Relaxed surfaces of Sr5Pt4Sb4Cl2 (R-3m)

Miller indices refer to the conventional cell with roughly a = 4.5 Å, c = 69.4 Å. A slab's termination, or an adsorbate's site, needn't be the most stable one. Unless it was free, the lattice is the bulk crystal's, which may come from another functional.

A (0001) slab (2 Cl, 4 Pt, 4 Sb and 5 Sr atoms), relaxed in r2SCAN+rVV10:
15
Lattice="4.5007 0 0 -2.2504 3.8977 0 0 0 36.4049" pbc="T T F"
Cl 0 0 7.608
Sr 0 2.598 9.001
Pt 2.25 1.299 11.236
Sb 0 0 11.429
Sr 0 2.598 13.652
Sb 0 0 15.91
Pt 2.25 1.299 15.945
Sr 0 2.598 18.202
Pt 0 0 20.46
Sb 2.25 1.299 20.494
Sr 0 2.598 22.752
Sb 2.25 1.299 24.976
Pt 0 0 25.168
Sr 0 2.598 27.404
Cl 2.25 1.299 28.797

A (11-20) slab (10 Cl, 20 Pt, 20 Sb and 25 Sr atoms), relaxed in r2SCAN+rVV10:
75
Lattice="7.7955 0 0 2.5985 23.147 0 0 0 24.4014" pbc="T T F"
Sb 2.561 2.943 7.402
Sb 2.61 6.097 7.443
Sb 7.784 17.05 7.443
Sb 7.833 20.204 7.402
Cl 2.506 10.118 7.494
Cl 7.888 13.029 7.494
Sr 7.289 4.519 7.757
Sr 7.888 8.763 7.817
Sr 2.506 14.384 7.817
Sr 3.104 18.628 7.757
Sr 0 0 7.957
Pt 4.991 2.387 8.134
Pt 5.403 20.76 8.134
Pt 5.051 6.681 8.232
Pt 5.343 16.466 8.232
Pt 1.481 2.323 9.697
Pt 1.499 6.764 9.725
Cl 6.572 10.513 9.685
Cl 3.822 12.634 9.685
Pt 8.895 16.383 9.725
Pt 8.913 20.824 9.697
Sr 3.898 0 9.834
Sr 3.901 9.155 9.805
Sr 6.493 13.992 9.805
Sb 6.663 2.244 10.077
Sb 3.731 20.903 10.077
Sr 3.989 4.514 10.209
Sb 6.704 6.731 10.203
Sb 3.69 16.416 10.203
Sr 6.405 18.633 10.209
Sr 0 0 12.201
Sb 2.537 2.11 12.201
Pt 5.142 2.162 12.201
Sr 7.991 4.439 12.201
Sb 2.501 6.936 12.201
Pt 5.097 7.133 12.201
Sr 7.786 9.458 12.201
Cl 2.737 10.625 12.201
Cl 7.657 12.522 12.201
Sr 2.608 13.689 12.201
Pt 5.297 16.014 12.201
Sb 7.893 16.211 12.201
Sr 2.403 18.708 12.201
Pt 5.252 20.985 12.201
Sb 7.857 21.037 12.201
Sr 3.989 4.514 14.193
Sb 6.704 6.731 14.198
Sb 3.69 16.416 14.198
Sr 6.405 18.633 14.193
Sb 6.663 2.244 14.324
Sb 3.731 20.903 14.324
Sr 3.898 0 14.568
Sr 3.901 9.155 14.597
Sr 6.493 13.992 14.597
Pt 1.481 2.323 14.704
Pt 1.499 6.764 14.676
Cl 6.572 10.513 14.717
Cl 3.822 12.634 14.717
Pt 8.895 16.383 14.676
Pt 8.913 20.824 14.704
Pt 5.051 6.681 16.17
Pt 5.343 16.466 16.17
Pt 4.991 2.387 16.267
Pt 5.403 20.76 16.267
Sr 0 0 16.444
Sr 7.289 4.519 16.645
Sr 7.888 8.763 16.584
Sr 2.506 14.384 16.584
Sr 3.104 18.628 16.645
Cl 2.506 10.118 16.907
Cl 7.888 13.029 16.907
Sb 2.561 2.943 16.999
Sb 2.61 6.097 16.958
Sb 7.784 17.05 16.958
Sb 7.833 20.204 16.999

A (10-17) slab (6 Cl, 12 Pt, 12 Sb and 15 Sr atoms), relaxed in r2SCAN+rVV10:
45
Lattice="4.5007 0 0 -2.2504 24.8696 0 0 0 25.9778" pbc="T T F"
Sb 2.25 7.128 8.014
Cl 2.25 13.592 7.956
Pt 2.25 22.243 8.028
Sr 0 4.623 8.097
Sb 0 22.051 9.114
Sr 0 14.774 9.195
Pt 0 7.508 9.254
Sb 2.25 2.552 9.572
Sr 2.25 24.787 9.603
Sr 2.25 10.001 9.704
Pt 2.25 17.241 9.855
Cl 0 11.816 10.183
Sb 0 18.184 10.496
Pt 0 3.059 10.795
Sr 2.25 20.657 11.137
Sr 2.25 5.719 11.279
Pt 0 23.157 11.472
Sb 0 8.292 11.736
Cl 0 14.612 12.056
Sb 2.25 23.722 12.749
Sr 2.25 16.297 12.754
Sr 2.25 1.425 12.989
Pt 2.25 8.903 12.962
Pt 0 18.817 13.016
Sb 0 3.998 13.229
Sr 0 11.423 13.223
Cl 2.25 13.109 13.922
Sb 2.25 19.428 14.242
Pt 2.25 4.563 14.506
Sr 0 22.002 14.699
Sr 0 7.063 14.841
Pt 2.25 24.662 15.183
Sb 2.25 9.537 15.482
Cl 2.25 15.904 15.795
Pt 0 10.479 16.122
Sr 0 17.719 16.274
Sb 2.25 0.298 16.405
Sr 0 2.933 16.375
Pt 2.25 20.212 16.724
Sr 2.25 12.947 16.783
Sb 2.25 5.669 16.864
Sr 2.25 23.097 17.88
Pt 0 5.478 17.95
Cl 0 14.129 18.022
Sb 0 20.592 17.964

A (11-29) slab (10 Cl, 20 Pt, 20 Sb and 25 Sr atoms), relaxed in r2SCAN+rVV10 with the first 29 atoms held:
75
Lattice="7.7955 0 0 -1.2992 24.1114 0 0 0 25.9838" pbc="T T F"
Sr 3.898 3.731 11.132
Cl 0 12.139 11.24
Sb 3.898 20.642 11.376
Pt 1.299 20.692 11.391
Sr 2.598 13.41 11.611
Sb 6.496 5.859 11.753
Pt 1.299 6.03 11.803
Sr 6.496 22.851 12.021
Pt 5.197 15.562 12.239
Sb 0 15.732 12.288
Sr 3.898 8.181 12.43
Sb 2.598 0.949 12.665
Pt 5.197 0.899 12.65
Cl 6.496 9.452 12.801
Sr 2.598 17.86 12.909
Sr 0 3.101 13.293
Cl 3.898 11.509 13.401
Sb 0 20.012 13.537
Pt 5.197 20.062 13.551
Sr 6.496 12.78 13.772
Sb 2.598 5.229 13.913
Pt 5.197 5.399 13.963
Sr 2.598 22.221 14.181
Pt 1.299 14.931 14.399
Sb 3.898 15.102 14.449
Sr 0 7.551 14.591
Pt 1.299 0.269 14.811
Sb 6.496 0.319 14.825
Cl 2.598 8.822 14.961
Cl 6.882 9.754 7.875
Sb 2.579 2.064 8.035
Sb 0.218 17.86 7.985
Sr 6.373 23.926 8.057
Pt 5.619 17.087 8.509
Sr 3.29 19.115 8.518
Sr 4.198 9.452 8.591
Pt 5.066 1.809 8.66
Sb 0.292 20.839 8.917
Sr 0.006 4.213 9.047
Cl 4.417 12.338 9.238
Sb 2.416 6.462 9.398
Sr 6.528 14.306 9.54
Pt 5.608 21.295 9.522
Pt 4.884 6.768 9.998
Sr 2.601 23.432 9.963
Sb 3.763 16.223 10.115
Pt 1.17 16.524 10.054
Pt 1.445 1.456 10.317
Sr 0.006 8.726 10.347
Sb 6.643 1.587 10.63
Cl 2.494 10.095 10.766
Sr 6.474 18.484 10.962
Sr 6.463 17.248 14.83
Sr 3.942 2.501 15.221
Cl 0.107 11.016 15.559
Pt 1.198 19.128 15.748
Sr 2.601 12.341 15.834
Sb 3.783 19.581 15.769
Pt 1.393 4.503 16.124
Sb 6.604 4.758 16.087
Pt 5.594 14.312 16.228
Sr 6.583 21.495 16.285
Pt 3.45 23.96 16.639
Sr 3.865 6.695 16.661
Sb 0.255 14.829 16.867
Cl 5.908 8.753 16.956
Sb 2.279 0.233 17.269
Sr 3.305 16.617 17.307
Pt 5.649 18.617 17.29
Sr 7.02 1.857 17.704
Pt 4.731 3.931 17.694
Sr 6.131 11.656 17.674
Sb 0.225 17.785 17.808
Sb 2.324 3.157 18.177
Cl 3.45 11.402 18.369

A (1 0 -1 10) slab (8 Cl, 16 Pt, 16 Sb and 20 Sr atoms), relaxed in r2SCAN+rVV10:
60
Lattice="4.5007 0 0 0 26.5441 0 0 0 30.0434" pbc="T T F"
Sb 2.25 6.677 7.565
Sr 0 4.213 8.05
Pt 0 7.214 8.789
Sr 2.25 9.758 8.895
Cl 0 11.616 9.049
Pt 0 23.597 9.042
Sb 2.25 2.431 9.835
Cl 0 15.5 9.865
Sb 2.25 23.578 10.142
Sr 0 26.376 10.166
Pt 0 3.146 11.007
Sr 2.25 5.79 11.023
Sb 0 8.351 11.134
Sr 2.25 16.577 11.11
Pt 0 19.093 11.579
Sr 0 11.79 12.026
Pt 2.25 9.239 12.08
Sb 2.25 20.08 12.123
Cl 2.25 13.714 12.332
Pt 2.25 25.067 12.273
Sr 0 22.566 12.385
Sb 0 4.511 13.248
Sr 2.25 1.875 13.314
Sb 0 25.835 13.429
Cl 2.25 16.712 13.984
Pt 2.25 5.096 14.377
Sr 0 7.798 14.422
Sb 2.25 10.467 14.369
Pt 2.25 21.034 14.54
Sr 0 18.479 14.608
Sr 2.25 13.788 15.435
Pt 0 11.233 15.503
Sr 2.25 24.47 15.622
Pt 0 0.628 15.667
Sb 0 21.8 15.674
Cl 0 15.555 16.06
Sb 2.25 6.433 16.614
Sr 0 3.849 16.73
Sb 2.25 1.212 16.796
Sr 2.25 9.702 17.658
Cl 0 18.553 17.712
Pt 0 7.201 17.77
Sb 0 12.187 17.92
Sr 2.25 20.478 18.017
Pt 0 23.029 17.963
Pt 2.25 13.174 18.465
Sr 0 15.691 18.933
Sb 2.25 23.917 18.909
Pt 2.25 2.578 19.037
Sr 0 26.478 19.02
Sr 2.25 5.891 19.877
Sb 0 8.689 19.902
Sb 0 3.292 20.208
Cl 2.25 16.767 20.179
Pt 2.25 8.67 21.001
Cl 2.25 20.652 20.995
Sr 0 22.51 21.148
Pt 2.25 25.053 21.254
Sr 2.25 1.511 21.993
Sb 0 25.591 22.478

A (10-14) slab (6 Cl, 12 Pt, 12 Sb and 15 Sr atoms), relaxed in r2SCAN+rVV10:
45
Lattice="4.5007 0 0 0 23.7232 0 0 0 28.5462" pbc="T T F"
Cl 0 13.136 7.277
Sr 2.25 14.219 8.52
Pt 0 21.334 8.766
Pt 0 16.24 9.816
Sb 2.25 20.985 9.814
Sr 0 4.791 9.923
Sb 2.25 7.276 10.24
Sb 2.25 17 10.621
Sr 0 23.613 10.705
Sb 2.25 2.511 11.058
Cl 2.25 12.919 11.096
Pt 0 7.478 11.514
Sr 0 19.304 11.612
Pt 0 2.813 12.34
Sr 2.25 9.919 12.299
Pt 2.25 21.719 12.312
Sr 0 14.585 12.368
Sr 2.25 5.393 13.24
Cl 0 11.514 13.224
Pt 2.25 17.101 13.2
Sb 0 22.065 13.661
Sb 0 7.891 14.08
Sr 2.25 0.854 14.273
Sb 0 17.54 14.466
Sb 0 3.366 14.885
Pt 2.25 8.33 15.347
Cl 0 13.917 15.322
Sr 2.25 20.038 15.306
Pt 2.25 3.711 16.234
Sr 0 10.846 16.178
Sr 2.25 15.512 16.248
Pt 0 22.618 16.206
Sr 0 6.127 16.934
Pt 0 17.953 17.032
Cl 2.25 12.512 17.45
Sb 2.25 22.92 17.488
Sr 0 1.818 17.841
Sb 2.25 8.431 17.925
Sb 2.25 18.154 18.306
Sr 0 20.639 18.624
Sb 2.25 4.446 18.733
Pt 0 9.191 18.73
Pt 0 4.097 19.78
Sr 2.25 11.212 20.026
Cl 0 12.295 21.269
